Relaxed structures from a DFT study of the reaction O-Si(SiCl3)Cl2* + H2O + H2O → O-Si(SiCl3)Cl(OH)* + HCl + H2O (co-reactant's ligand exchange; following O-H* + Si2Cl6 → O-Si(SiCl3)Cl2* + HCl; the grafted Si is bonded to one O of the surface; SiCl3 = trichlorosilyl) on α-cristobalite SiO2(101) with 4.9 single silanols per nm²

They can include metastable forms and reference structures, such as a clean host or a free molecule. Learned potentials proposed many of the starting structures, and made any amorphous part.

A slab (Cl5H19O66Si34), relaxed in r2SCAN+rVV10 with the first 40 atoms held:
124
Lattice="12.8567 0 0 -2.0524 12.6918 0 0 0 25" pbc="T T F"
H 7.08 2.814 6
H 3.353 5.987 6
H -0.375 9.16 6
H 8.755 12.333 6
H 1.73 0.184 6.474
H 10.859 3.357 6.474
H 7.132 6.53 6.474
H 3.405 9.703 6.474
O 5.86 1.102 7.332
O 2.133 4.275 7.332
O 11.262 7.448 7.332
O 7.535 10.621 7.332
Si 6.589 2.542 7.355
Si 2.862 5.715 7.355
Si -0.866 8.888 7.355
Si 8.264 12.061 7.355
Si 2.254 0.295 7.843
O 9.267 0.518 7.774
Si 11.383 3.467 7.843
O 5.539 3.691 7.774
Si 7.656 6.64 7.843
O 1.812 6.864 7.774
Si 3.929 9.813 7.843
O 10.941 10.037 7.774
O 0 2.816 7.898
O 9.129 5.989 7.898
O 5.402 9.162 7.898
O 1.675 12.335 7.898
Si 5.232 0.017 8.345
O 2.383 1.84 8.29
Si 1.505 3.19 8.345
O 11.512 5.013 8.29
Si 10.634 6.363 8.345
O 7.785 8.186 8.29
Si 6.907 9.536 8.345
O 4.058 11.358 8.29
O 7.806 2.577 8.414
O 4.078 5.75 8.414
O 0.351 8.923 8.414
O 9.481 12.096 8.414
Si 9.106 1.722 8.841
Si 5.382 4.894 8.846
Si 10.775 11.237 8.849
O 10.409 2.675 8.863
O 6.679 5.854 8.861
Si 1.648 8.064 8.854
O 2.952 9.019 8.865
O -0.772 12.186 8.867
O 5.229 0.62 9.847
O 1.559 3.796 9.842
O 10.681 7.018 9.815
O 6.917 10.168 9.833
O 8.901 1.147 10.33
O 5.236 4.295 10.336
O 1.44 7.484 10.347
O 10.527 10.666 10.338
O 9.255 5.318 11.195
Si 4.611 0.37 11.316
O 0.149 2.1 11.261
Si 0.929 3.518 11.3
Si 10.033 6.737 11.259
O 5.49 8.526 11.293
Si 6.296 9.926 11.302
O 1.778 11.642 11.33
O -0.107 4.71 11.637
O 9.002 7.919 11.626
O 3.605 1.573 11.7
O 5.309 11.144 11.683
Si 9.461 1.356 11.831
Si 5.745 4.531 11.854
Si 1.96 7.636 11.874
Si 11.062 10.81 11.855
O 10.909 0.673 11.993
O 3.435 7.009 12.028
O -0.327 10.147 11.959
O 7.211 3.896 12.122
O 9.622 2.917 12.213
O 5.86 6.098 12.207
Si 8.764 4.28 12.34
O 2.069 9.197 12.295
O -1.632 12.357 12.3
O 5.789 0.374 12.421
Si 12.437 1.05 12.36
O 2.081 3.531 12.439
O 11.203 6.727 12.374
Si 4.957 7.431 12.369
O 7.479 9.92 12.402
Si 1.181 10.538 12.352
O 8.402 0.64 12.813
Si 3.449 2.747 12.817
O 4.705 3.761 12.81
Si -0.347 5.854 12.758
O 0.933 6.838 12.838
Si 8.778 9.037 12.778
O 10.057 10.027 12.848
Si 5.11 12.308 12.786
O -0.27 1.728 13.824
O 8.98 4.964 13.804
O 5.006 8.016 13.872
O 1.14 11.145 13.873
H 9.878 4.921 14.162
O -0.724 5.156 14.181
O 8.462 8.33 14.203
O 3.457 2.17 14.326
H 8.723 7.41 14.316
H 5.848 8.265 14.268
O 4.997 11.629 14.251
H 6.712 2.423 14.448
H -0.324 4.3 14.371
H 1.95 11.181 14.398
H 0.262 1.214 14.459
H 2.78 1.548 14.655
H -0.004 12.236 14.726
H 5.347 1.883 14.907
O 6.305 1.755 15.01
O 1.652 0.304 15.202
Cl 9.355 1.976 15.626
Si 4.952 11.79 15.85
H 1.664 0.073 16.136
Cl 2.975 11.986 16.431
Cl 5.568 9.994 16.61
Si 8.318 0.757 16.894
Cl 7.689 12.481 18.005
Cl 7.194 1.855 18.184

A slab (Cl5H19O66Si34), relaxed in r2SCAN+rVV10 with the first 40 atoms held:
124
Lattice="12.8567 0 0 -2.0524 12.6918 0 0 0 25" pbc="T T F"
H 7.08 2.814 6
H 3.353 5.987 6
H -0.375 9.16 6
H 8.755 12.333 6
H 1.73 0.184 6.474
H 10.859 3.357 6.474
H 7.132 6.53 6.474
H 3.405 9.703 6.474
O 5.86 1.102 7.332
O 2.133 4.275 7.332
O 11.262 7.448 7.332
O 7.535 10.621 7.332
Si 6.589 2.542 7.355
Si 2.862 5.715 7.355
Si -0.866 8.888 7.355
Si 8.264 12.061 7.355
Si 2.254 0.295 7.843
O 9.267 0.518 7.774
Si 11.383 3.467 7.843
O 5.539 3.691 7.774
Si 7.656 6.64 7.843
O 1.812 6.864 7.774
Si 3.929 9.813 7.843
O 10.941 10.037 7.774
O 0 2.816 7.898
O 9.129 5.989 7.898
O 5.402 9.162 7.898
O 1.675 12.335 7.898
Si 5.232 0.017 8.345
O 2.383 1.84 8.29
Si 1.505 3.19 8.345
O 11.512 5.013 8.29
Si 10.634 6.363 8.345
O 7.785 8.186 8.29
Si 6.907 9.536 8.345
O 4.058 11.358 8.29
O 7.806 2.577 8.414
O 4.078 5.75 8.414
O 0.351 8.923 8.414
O 9.481 12.096 8.414
Si 10.776 11.234 8.838
Si 9.11 1.721 8.853
O 10.409 2.68 8.861
Si 5.378 4.891 8.856
O 6.68 5.848 8.863
Si 1.645 8.066 8.852
O 2.956 9.014 8.864
O -0.777 12.19 8.868
O 5.256 0.659 9.825
O 1.531 3.838 9.821
O 10.679 7.023 9.815
O 6.913 10.137 9.848
O 1.393 7.517 10.346
O 10.542 10.601 10.305
O 8.982 1.153 10.362
O 5.205 4.302 10.352
O 9.244 5.359 11.221
Si 4.642 0.394 11.293
O 0.134 2.191 11.301
Si 0.91 3.61 11.285
Si 10.037 6.767 11.263
Si 6.331 9.931 11.34
O 1.869 11.642 11.283
O 5.558 8.525 11.434
O -0.11 4.803 11.647
O 9.024 7.971 11.629
O 3.6 1.576 11.656
O 5.341 11.158 11.692
Si 1.976 7.687 11.849
Si -1.713 10.823 11.784
Si 9.493 1.392 11.884
Si 5.714 4.508 11.879
O 3.431 7.005 11.893
O -0.256 10.163 11.922
O 7.199 3.904 12.087
O -1.574 12.396 12.091
O 10.95 0.75 12.163
O 9.613 2.961 12.242
O 5.811 6.065 12.27
O 2.119 9.234 12.29
O 5.837 0.458 12.381
Si 12.517 1.067 12.362
O 2.094 3.623 12.383
Si 8.733 4.311 12.352
O 11.199 6.787 12.384
Si 4.91 7.405 12.422
O 7.55 9.991 12.412
Si 1.249 10.597 12.361
O 8.43 0.65 12.847
Si 3.396 2.741 12.764
O 4.698 3.691 12.841
Si -0.331 5.95 12.771
Si 8.856 9.113 12.758
O 10.14 10.1 12.842
Si 5.121 12.335 12.77
O 0.959 6.913 12.851
O 8.927 5.013 13.814
O 1.289 11.305 13.81
O -0.023 1.535 13.895
O 4.77 7.874 13.935
H 0.903 1.762 14.082
O 2.977 2.1 14.203
H 9.813 4.94 14.195
O -0.709 5.3 14.216
O 8.657 8.424 14.228
O 4.923 11.677 14.242
H 8.707 7.46 14.258
H 0.456 11.329 14.332
H 5.383 8.379 14.511
H 3.578 1.464 14.611
H -0.076 4.72 14.645
H -1.742 10.81 14.784
H -1.551 12.323 14.863
O -1.119 11.485 15.08
H 7.24 9.053 15.284
O 6.341 9.226 15.614
Cl 5.818 1.265 15.787
Si 4.769 12.152 15.77
Cl 2.731 9.13 15.993
H 6.319 8.897 16.519
Cl 6.588 12.509 16.616
Si 3.533 10.635 17.078
Cl 2.046 11.648 18.033
Cl 4.758 9.821 18.511

A slab (Cl5H19O66Si34), relaxed in r2SCAN+rVV10 with the first 40 atoms held:
124
Lattice="12.8567 0 0 -2.0524 12.6918 0 0 0 25" pbc="T T F"
H 7.08 2.814 6
H 3.353 5.987 6
H -0.375 9.16 6
H 8.755 12.333 6
H 1.73 0.184 6.474
H 10.859 3.357 6.474
H 7.132 6.53 6.474
H 3.405 9.703 6.474
O 5.86 1.102 7.332
O 2.133 4.275 7.332
O 11.262 7.448 7.332
O 7.535 10.621 7.332
Si 6.589 2.542 7.355
Si 2.862 5.715 7.355
Si -0.866 8.888 7.355
Si 8.264 12.061 7.355
Si 2.254 0.295 7.843
O 9.267 0.518 7.774
Si 11.383 3.467 7.843
O 5.539 3.691 7.774
Si 7.656 6.64 7.843
O 1.812 6.864 7.774
Si 3.929 9.813 7.843
O 10.941 10.037 7.774
O 0 2.816 7.898
O 9.129 5.989 7.898
O 5.402 9.162 7.898
O 1.675 12.335 7.898
Si 5.232 0.017 8.345
O 2.383 1.84 8.29
Si 1.505 3.19 8.345
O 11.512 5.013 8.29
Si 10.634 6.363 8.345
O 7.785 8.186 8.29
Si 6.907 9.536 8.345
O 4.058 11.358 8.29
O 7.806 2.577 8.414
O 4.078 5.75 8.414
O 0.351 8.923 8.414
O 9.481 12.096 8.414
Si 5.381 4.894 8.847
Si 10.776 11.234 8.844
Si 9.11 1.72 8.852
O 10.407 2.68 8.862
O 6.679 5.852 8.862
Si 1.647 8.065 8.852
O 2.954 9.016 8.863
O -0.778 12.191 8.866
O 5.239 0.653 9.828
O 1.528 3.833 9.826
O 10.662 7.017 9.817
O 6.913 10.17 9.833
O 5.228 4.299 10.342
O 1.428 7.488 10.342
O 10.54 10.613 10.315
O 8.97 1.148 10.36
O 9.185 5.387 11.235
Si 4.603 0.421 11.294
O 0.101 2.195 11.292
Si 0.883 3.611 11.282
Si 9.994 6.791 11.26
O 5.487 8.571 11.342
Si 6.291 9.971 11.308
O 1.788 11.692 11.304
O 3.6 1.646 11.634
O -0.133 4.816 11.627
O 8.992 8.005 11.604
O 5.306 11.202 11.658
Si 11.1 10.828 11.815
Si 9.465 1.398 11.884
Si 5.709 4.555 11.864
Si 1.954 7.702 11.861
O 3.414 7.034 12.016
O -0.298 10.173 11.972
O -1.614 12.404 12.125
O 10.921 0.769 12.181
O 9.582 2.973 12.214
O 7.169 3.925 12.178
O 5.825 6.121 12.201
O 2.097 9.259 12.238
O 5.799 0.478 12.384
Si 12.489 1.084 12.374
O 2.045 3.618 12.406
Si 8.722 4.327 12.372
O 11.156 6.792 12.384
Si 4.927 7.458 12.382
O 7.479 9.994 12.408
Si 1.214 10.61 12.379
O 8.39 0.671 12.849
Si 3.385 2.786 12.768
O 4.667 3.778 12.829
Si -0.368 5.958 12.754
O 0.912 6.936 12.84
Si 8.789 9.117 12.768
O 10.073 10.108 12.846
Si 5.078 12.352 12.769
O 8.959 4.993 13.843
O -0.044 1.592 13.893
O 4.952 7.987 13.903
O 1.327 11.231 13.852
H 0.884 1.798 14.086
O 3.086 2.145 14.226
H 6.126 2.534 14.177
H 9.869 4.965 14.171
O -0.748 5.29 14.191
O 8.518 8.41 14.201
O 4.894 11.657 14.221
H 8.744 7.478 14.295
H 5.752 8.35 14.295
H 0.509 11.374 14.375
H -0.14 4.664 14.591
H 3.879 1.824 14.691
O 5.869 1.945 14.898
H -1.516 12.384 14.935
H -1.631 10.867 15.083
O -1.006 11.596 15.165
Cl 8.571 12.044 15.316
H 6.154 2.401 15.696
Cl 9.091 2.252 15.831
Si 5.16 11.705 15.803
Si 9.106 0.271 16.336
Cl 5.715 9.839 16.438
Cl 3.514 12.233 16.87
Cl 9.461 0.14 18.337

A slab (Cl5H19O66Si34), relaxed in r2SCAN+rVV10 with the first 40 atoms held:
124
Lattice="12.8567 0 0 -2.0524 12.6918 0 0 0 25" pbc="T T F"
H 7.08 2.814 6
H 3.353 5.987 6
H -0.375 9.16 6
H 8.755 12.333 6
H 1.73 0.184 6.474
H 10.859 3.357 6.474
H 7.132 6.53 6.474
H 3.405 9.703 6.474
O 5.86 1.102 7.332
O 2.133 4.275 7.332
O 11.262 7.448 7.332
O 7.535 10.621 7.332
Si 6.589 2.542 7.355
Si 2.862 5.715 7.355
Si -0.866 8.888 7.355
Si 8.264 12.061 7.355
Si 2.254 0.294 7.843
O 9.266 0.518 7.774
Si 11.383 3.467 7.843
O 5.539 3.691 7.774
Si 7.656 6.64 7.843
O 1.812 6.864 7.774
Si 3.929 9.813 7.843
O 10.942 10.037 7.774
O 0 2.816 7.898
O 9.129 5.989 7.898
O 5.402 9.162 7.898
O 1.675 12.335 7.898
Si 5.232 0.017 8.345
O 2.383 1.84 8.29
Si 1.505 3.19 8.345
O 11.512 5.013 8.29
Si 10.634 6.363 8.345
O 7.785 8.186 8.29
Si 6.907 9.536 8.345
O 4.058 11.358 8.29
O 7.806 2.577 8.414
O 4.078 5.75 8.414
O 0.351 8.923 8.414
O 9.48 12.096 8.414
Si 9.109 1.722 8.848
O 10.409 2.679 8.863
Si 5.376 4.891 8.853
O 6.678 5.847 8.865
Si 1.649 8.067 8.855
O 2.956 9.016 8.865
Si 10.776 11.237 8.852
O -0.774 12.188 8.865
O 5.273 0.644 9.827
O 1.543 3.833 9.823
O 10.676 7.004 9.822
O 6.905 10.156 9.838
O 5.171 4.307 10.346
O 10.532 10.671 10.343
O 8.946 1.157 10.352
O 1.447 7.512 10.361
O 0.123 2.141 11.232
O 9.18 5.366 11.221
O 1.772 11.667 11.246
Si 4.603 0.389 11.269
Si 0.889 3.568 11.268
Si 10 6.762 11.261
O 5.488 8.523 11.338
Si 6.28 9.936 11.307
O 3.584 1.602 11.581
O -0.141 4.764 11.609
O 9 7.982 11.591
O 5.274 11.153 11.653
Si 9.441 1.4 11.875
Si 5.66 4.5 11.877
Si 1.917 7.713 11.897
Si 11.066 10.846 11.863
O -0.323 10.199 11.986
O 10.9 0.774 12.143
O 7.143 3.902 12.085
O 3.386 7.081 12.127
O 9.553 2.967 12.243
O 5.764 6.067 12.258
O 2.024 9.261 12.333
O -1.649 12.407 12.259
O 5.764 0.423 12.397
Si 12.458 1.108 12.376
O 2.049 3.589 12.397
Si 8.675 4.317 12.352
O 11.157 6.742 12.394
Si 4.932 7.438 12.405
O 7.46 9.958 12.409
Si 1.185 10.65 12.371
Si 3.36 2.703 12.748
O 8.37 0.642 12.82
O 4.63 3.704 12.839
Si -0.381 5.882 12.757
Si 8.772 9.079 12.763
Si 5.066 12.318 12.75
O 0.891 6.887 12.852
O 10.043 10.075 12.851
O -0.152 1.8 13.833
O 8.86 5.017 13.814
O 1.313 11.428 13.778
O 5.049 8.018 13.925
O 3.023 1.946 14.148
H 3.332 1.033 14.234
H 0.754 1.745 14.169
O -0.679 5.161 14.183
O 8.441 8.321 14.161
O 4.915 11.657 14.223
H -0.359 4.26 14.299
H 9.69 4.837 14.27
H 8.758 7.416 14.263
H 5.928 8.204 14.28
H 1.182 10.869 14.597
H 2.103 7.072 14.777
H 3.44 7.815 14.972
Cl 6.66 2.529 15.316
O 2.568 7.668 15.374
Cl 9.908 1.819 15.6
H 1.568 9.014 15.646
O 0.919 9.754 15.734
Si 5.415 11.815 15.745
Cl 7.002 10.583 16.074
Si 8.031 1.338 16.242
H 0.943 10.018 16.656
Cl 3.88 11.268 16.97
Cl 7.945 1.638 18.254

A slab (Cl5H15O64Si34), relaxed in r2SCAN+rVV10 with the first 40 atoms held:
118
Lattice="12.8567 0 0 -2.0524 12.6918 0 0 0 25" pbc="T T F"
H 7.08 2.814 6
H 3.353 5.987 6
H -0.375 9.16 6
H 8.755 12.333 6
H 1.73 0.184 6.474
H 10.859 3.357 6.474
H 7.132 6.53 6.474
H 3.405 9.703 6.474
O 5.86 1.102 7.332
O 2.133 4.275 7.332
O 11.262 7.448 7.332
O 7.535 10.621 7.332
Si 6.589 2.542 7.355
Si 2.862 5.715 7.355
Si -0.866 8.888 7.355
Si 8.264 12.061 7.355
Si 2.254 0.294 7.843
O 9.266 0.518 7.774
Si 11.383 3.467 7.843
O 5.539 3.691 7.774
Si 7.656 6.64 7.843
O 1.812 6.864 7.774
Si 3.929 9.813 7.843
O 10.942 10.037 7.774
O 0 2.816 7.898
O 9.129 5.989 7.898
O 5.402 9.162 7.898
O 1.675 12.335 7.898
Si 5.232 0.017 8.345
O 2.383 1.84 8.29
Si 1.505 3.19 8.345
O 11.512 5.013 8.29
Si 10.634 6.363 8.345
O 7.785 8.186 8.29
Si 6.907 9.536 8.345
O 4.058 11.358 8.29
O 7.806 2.577 8.414
O 4.078 5.75 8.414
O 0.351 8.923 8.414
O 9.48 12.096 8.414
Si 9.109 1.721 8.847
Si 10.778 11.238 8.847
O 10.408 2.678 8.863
Si 5.376 4.891 8.854
O 6.678 5.847 8.864
Si 1.648 8.066 8.852
O 2.953 9.018 8.866
O -0.772 12.189 8.865
O 5.268 0.637 9.834
O 1.551 3.843 9.817
O 10.649 7.001 9.826
O 6.914 10.153 9.839
O 8.948 1.133 10.342
O 5.18 4.304 10.347
O 10.552 10.665 10.336
O 1.431 7.509 10.354
O 0.161 2.126 11.21
Si 4.64 0.379 11.293
Si 0.905 3.563 11.263
O 9.215 5.355 11.275
Si 10.01 6.764 11.288
O 5.499 8.502 11.322
Si 6.306 9.905 11.311
O 1.837 11.637 11.29
O 3.603 1.563 11.643
O -0.14 4.737 11.619
O 9.012 7.978 11.647
O 5.289 11.114 11.678
Si -1.749 10.844 11.843
Si 9.479 1.37 11.854
Si 5.695 4.482 11.873
Si 1.944 7.65 11.881
O 3.42 7.022 12.03
O -0.284 10.175 11.962
O 10.943 0.738 12.09
O 7.167 3.852 12.059
O 9.587 2.934 12.217
O -1.583 12.403 12.238
Si 12.494 1.091 12.348
O 5.81 6.044 12.266
O 2.07 9.2 12.349
O 5.819 0.421 12.404
O 2.072 3.584 12.383
Si 8.694 4.274 12.37
O 11.198 6.755 12.385
Si 4.951 7.4 12.381
O 7.483 9.935 12.413
Si 1.227 10.581 12.352
O 8.435 0.6 12.819
Si 3.379 2.713 12.764
O 4.663 3.69 12.838
Si -0.364 5.867 12.761
O 0.923 6.848 12.843
Si 8.82 9.102 12.805
O 10.093 10.097 12.847
Si 5.117 12.302 12.752
O -0.15 1.778 13.811
O 1.342 11.338 13.791
O 8.795 4.878 13.868
O 5.167 7.932 13.902
H 0.755 1.753 14.155
O 3.013 2.02 14.192
H 9.669 5.093 14.214
O -0.699 5.159 14.184
H 4.638 8.67 14.218
O 4.936 11.644 14.232
H -0.418 4.245 14.302
O 8.691 8.456 14.278
H 3.439 1.181 14.399
H 7.879 7.98 14.481
H 1.219 10.819 14.591
Si 5.34 11.814 15.782
Cl 2.834 9.32 16.165
Cl 6.945 10.647 16.207
Cl 7.775 1.062 16.251
Cl 1.989 12.435 16.929
Si 3.511 11.071 17.015
Cl 3.978 10.72 18.957

A slab (Cl4H16O65Si34), relaxed in r2SCAN+rVV10 with the first 40 atoms held:
119
Lattice="12.8567 0 0 -2.0524 12.6918 0 0 0 25" pbc="T T F"
H 7.08 2.814 6
H 3.353 5.987 6
H -0.375 9.16 6
H 8.755 12.333 6
H 1.73 0.184 6.474
H 10.859 3.357 6.474
H 7.132 6.53 6.474
H 3.405 9.703 6.474
O 5.86 1.102 7.332
O 2.133 4.275 7.332
O 11.262 7.448 7.332
O 7.535 10.621 7.332
Si 6.589 2.542 7.355
Si 2.862 5.715 7.355
Si -0.866 8.888 7.355
Si 8.264 12.061 7.355
Si 2.254 0.295 7.843
O 9.267 0.518 7.774
Si 11.383 3.467 7.843
O 5.539 3.691 7.774
Si 7.656 6.64 7.843
O 1.812 6.864 7.774
Si 3.929 9.813 7.843
O 10.941 10.037 7.774
O 0 2.816 7.898
O 9.129 5.989 7.898
O 5.402 9.162 7.898
O 1.675 12.335 7.898
Si 5.232 0.017 8.345
O 2.383 1.84 8.29
Si 1.505 3.19 8.345
O 11.512 5.013 8.29
Si 10.634 6.363 8.345
O 7.785 8.186 8.29
Si 6.907 9.536 8.345
O 4.058 11.358 8.29
O 7.806 2.577 8.414
O 4.078 5.75 8.414
O 0.351 8.923 8.414
O 9.481 12.096 8.414
Si 9.109 1.723 8.848
Si 1.643 8.063 8.85
Si 10.78 11.239 8.847
O 10.409 2.678 8.863
Si 5.377 4.891 8.858
O 6.679 5.849 8.863
O 2.953 9.013 8.868
O -0.772 12.191 8.865
O 5.273 0.629 9.839
O 1.557 3.845 9.814
O 10.651 7.019 9.82
O 6.908 10.128 9.847
O 8.948 1.149 10.348
O 1.372 7.488 10.332
O 10.571 10.674 10.345
O 5.207 4.312 10.358
O 0.196 2.093 11.189
O 9.235 5.329 11.224
Si 4.662 0.364 11.307
Si 0.918 3.541 11.257
Si 10.025 6.739 11.275
Si 6.32 9.915 11.333
O 1.868 11.618 11.307
O 5.555 8.503 11.448
O -0.151 4.694 11.618
O 3.615 1.541 11.658
O 9.003 7.924 11.682
O 5.312 11.131 11.672
Si 1.947 7.6 11.839
Si -1.712 10.842 11.848
Si 9.487 1.372 11.86
Si 5.701 4.498 11.894
O 3.42 6.953 11.863
O -0.246 10.19 11.968
O 10.957 0.749 12.075
O 7.184 3.892 12.105
O 9.593 2.933 12.245
Si 12.507 1.092 12.347
O 5.795 6.051 12.313
O 2.09 9.146 12.304
O -1.584 12.392 12.283
O 5.84 0.418 12.42
O 2.085 3.575 12.374
Si 8.722 4.288 12.363
O 11.21 6.736 12.373
Si 4.879 7.383 12.418
O 7.546 10.002 12.393
Si 1.281 10.539 12.361
O 8.456 0.593 12.827
Si 3.39 2.704 12.766
O 4.679 3.672 12.84
Si -0.356 5.836 12.75
O 0.945 6.794 12.826
Si 8.838 9.106 12.77
O 10.144 10.044 12.835
Si 5.133 12.295 12.777
O -0.137 1.823 13.789
O 8.927 4.976 13.827
O 1.425 11.227 13.83
O 4.679 7.886 13.925
H 0.754 1.762 14.162
O 3.008 2.031 14.199
H 9.828 4.943 14.178
O -0.733 5.132 14.169
O 4.978 11.638 14.246
H -0.401 4.24 14.318
O 8.535 8.49 14.256
H 8.631 7.539 14.378
H 5.306 8.425 14.438
H 3.476 1.229 14.452
H 1.665 10.665 14.571
H 7.165 9.346 15.091
Cl 9.1 11.879 15.321
O 6.257 9.564 15.385
Si 5.689 11.077 15.584
Cl 9.118 1.761 15.922
Si 7.412 12.481 16.308
Cl 4.218 10.957 16.992
Cl 7.715 12.249 18.309

A slab (Cl4H16O65Si34), relaxed in r2SCAN+rVV10 with the first 40 atoms held:
119
Lattice="12.8567 0 0 -2.0524 12.6918 0 0 0 25" pbc="T T F"
H 7.08 2.814 6
H 3.353 5.987 6
H -0.375 9.16 6
H 8.755 12.333 6
H 1.73 0.184 6.474
H 10.859 3.357 6.474
H 7.132 6.53 6.474
H 3.405 9.703 6.474
O 5.86 1.102 7.332
O 2.133 4.275 7.332
O 11.262 7.448 7.332
O 7.535 10.621 7.332
Si 6.589 2.542 7.355
Si 2.862 5.715 7.355
Si -0.866 8.888 7.355
Si 8.264 12.061 7.355
Si 2.254 0.295 7.843
O 9.267 0.518 7.774
Si 11.383 3.467 7.843
O 5.539 3.691 7.774
Si 7.656 6.64 7.843
O 1.812 6.864 7.774
Si 3.929 9.813 7.843
O 10.941 10.037 7.774
O 0 2.816 7.898
O 9.129 5.989 7.898
O 5.402 9.162 7.898
O 1.675 12.335 7.898
Si 5.232 0.017 8.345
O 2.383 1.84 8.29
Si 1.505 3.19 8.345
O 11.512 5.013 8.29
Si 10.634 6.363 8.345
O 7.785 8.186 8.29
Si 6.907 9.536 8.345
O 4.058 11.358 8.29
O 7.806 2.577 8.414
O 4.078 5.75 8.414
O 0.351 8.923 8.414
O 9.481 12.096 8.414
Si 9.108 1.722 8.85
O 10.408 2.679 8.862
Si 5.379 4.891 8.85
O 6.678 5.85 8.863
Si 1.653 8.066 8.858
O 2.952 9.024 8.863
Si 10.776 11.237 8.851
O -0.774 12.188 8.865
O 5.232 0.645 9.83
O 1.526 3.831 9.825
O 10.665 7.016 9.817
O 6.913 10.168 9.827
O 5.197 4.295 10.34
O 10.536 10.668 10.344
O 8.94 1.157 10.352
O 1.493 7.508 10.369
O 9.165 5.386 11.219
Si 9.972 6.789 11.249
Si 4.57 0.444 11.284
O 0.099 2.163 11.259
Si 0.86 3.593 11.271
O 5.41 8.597 11.315
Si 6.24 9.988 11.277
O 1.712 11.731 11.31
O 3.573 1.672 11.605
O -0.17 4.797 11.593
O 8.964 8.009 11.562
O 5.265 11.241 11.564
Si 9.424 1.409 11.879
Si 5.671 4.544 11.869
Si 1.924 7.718 11.92
Si 11.036 10.856 11.871
O -0.354 10.208 12.037
O 7.14 3.939 12.143
O 10.88 0.779 12.152
O 9.547 2.98 12.223
O 5.784 6.125 12.173
O 3.395 7.127 12.229
O 2.015 9.282 12.319
O -1.674 12.416 12.263
O 5.745 0.485 12.394
Si 12.435 1.12 12.396
O 2.016 3.64 12.403
Si 8.685 4.336 12.365
O 11.125 6.787 12.385
Si 4.953 7.486 12.407
O 7.412 9.99 12.389
Si 1.16 10.651 12.382
Si -0.413 5.919 12.74
Si 8.717 9.103 12.734
Si 5.043 12.353 12.718
O 8.346 0.671 12.828
Si 3.347 2.791 12.759
O 4.615 3.792 12.835
O 0.857 6.918 12.837
O 10.002 10.08 12.849
O 8.916 5.021 13.826
O 1.31 11.387 13.823
O -0.179 1.789 13.859
O 5.277 8.046 13.911
H 6.226 8.071 14.126
O 8.332 8.328 14.117
O 4.846 11.585 14.114
H 0.721 1.732 14.207
O 3.01 2.088 14.185
H 9.814 4.955 14.179
O -0.775 5.202 14.155
H 8.731 7.464 14.274
H -0.358 4.358 14.357
H 3.556 1.351 14.479
H 1.307 10.873 14.633
H 4.734 9.147 15.293
Cl 8.373 11.584 15.49
Si 4.817 11.346 15.708
O 4.609 9.781 16.024
Cl 8.734 1.637 16.239
Si 6.773 12.307 16.54
Cl 3.24 12.383 16.533
Cl 7.058 11.942 18.523

A slab (Cl4H16O65Si34), relaxed in r2SCAN+rVV10 with the first 40 atoms held:
119
Lattice="12.8567 0 0 -2.0524 12.6918 0 0 0 25" pbc="T T F"
H 7.08 2.814 6
H 3.353 5.987 6
H -0.375 9.16 6
H 8.755 12.333 6
H 1.73 0.184 6.474
H 10.859 3.357 6.474
H 7.132 6.53 6.474
H 3.405 9.703 6.474
O 5.86 1.102 7.332
O 2.133 4.275 7.332
O 11.262 7.448 7.332
O 7.535 10.621 7.332
Si 6.589 2.542 7.355
Si 2.862 5.715 7.355
Si -0.866 8.888 7.355
Si 8.264 12.061 7.355
Si 2.254 0.295 7.843
O 9.267 0.518 7.774
Si 11.383 3.467 7.843
O 5.539 3.691 7.774
Si 7.656 6.64 7.843
O 1.812 6.864 7.774
Si 3.929 9.813 7.843
O 10.941 10.037 7.774
O 0 2.816 7.898
O 9.129 5.989 7.898
O 5.402 9.162 7.898
O 1.675 12.335 7.898
Si 5.232 0.017 8.345
O 2.383 1.84 8.29
Si 1.505 3.19 8.345
O 11.512 5.013 8.29
Si 10.634 6.363 8.345
O 7.785 8.186 8.29
Si 6.907 9.536 8.345
O 4.058 11.358 8.29
O 7.806 2.577 8.414
O 4.078 5.75 8.414
O 0.351 8.923 8.414
O 9.481 12.096 8.414
Si 9.108 1.721 8.848
Si 1.646 8.066 8.849
Si 10.781 11.24 8.85
O 10.407 2.678 8.862
Si 5.375 4.889 8.851
O 6.676 5.848 8.867
O 2.957 9.013 8.867
O -0.771 12.192 8.863
O 5.278 0.653 9.826
O 1.565 3.858 9.808
O 10.638 6.993 9.834
O 6.903 10.121 9.849
O 8.945 1.137 10.345
O 5.168 4.289 10.336
O 1.408 7.509 10.346
O 10.59 10.685 10.351
O 0.169 2.136 11.174
Si 4.664 0.371 11.285
Si 0.918 3.568 11.25
O 9.217 5.384 11.337
Si 10.036 6.779 11.317
O 1.909 11.607 11.27
Si 6.351 9.945 11.351
O 5.573 8.531 11.506
O 3.591 1.524 11.64
O -0.124 4.74 11.612
O 9.067 8.008 11.701
O 5.32 11.149 11.673
Si 9.49 1.379 11.852
Si 5.698 4.436 11.858
O 3.439 6.987 11.93
Si 1.961 7.637 11.858
Si -1.698 10.884 11.856
O 7.175 3.817 12.012
O -0.226 10.24 11.986
O 10.958 0.75 12.065
O 9.603 2.945 12.207
Si 12.501 1.123 12.332
O 5.802 5.996 12.274
O 2.116 9.179 12.332
O -1.556 12.446 12.254
O 5.842 0.452 12.391
O 2.09 3.577 12.366
Si 8.685 4.266 12.383
O 11.242 6.76 12.394
Si 4.941 7.348 12.388
O 7.57 10.044 12.398
Si 1.301 10.575 12.364
O 8.458 0.611 12.834
Si 3.377 2.68 12.754
O 4.675 3.643 12.832
Si -0.328 5.858 12.77
O 0.97 6.83 12.845
Si 8.866 9.157 12.828
Si 5.129 12.326 12.764
O 10.16 10.127 12.862
O -0.156 1.86 13.774
O 1.417 11.283 13.829
O 8.7 4.806 13.905
O 4.947 7.854 13.957
H 0.73 1.801 14.157
O 3 1.998 14.184
H -0.467 4.191 14.249
O -0.623 5.141 14.192
O 4.902 11.677 14.229
H 9.504 5.19 14.267
O 8.626 8.468 14.262
H 3.371 1.129 14.368
H 2.057 10.937 14.457
H 4.695 7.185 14.601
H 5.802 9.011 14.845
H 8.03 8.928 14.87
O 6.286 9.681 15.382
Cl 8.981 12.028 15.408
Si 5.583 11.125 15.591
Cl 8.872 1.805 15.996
Si 7.26 12.545 16.378
Cl 4.021 10.992 16.92
Cl 7.533 12.303 18.382
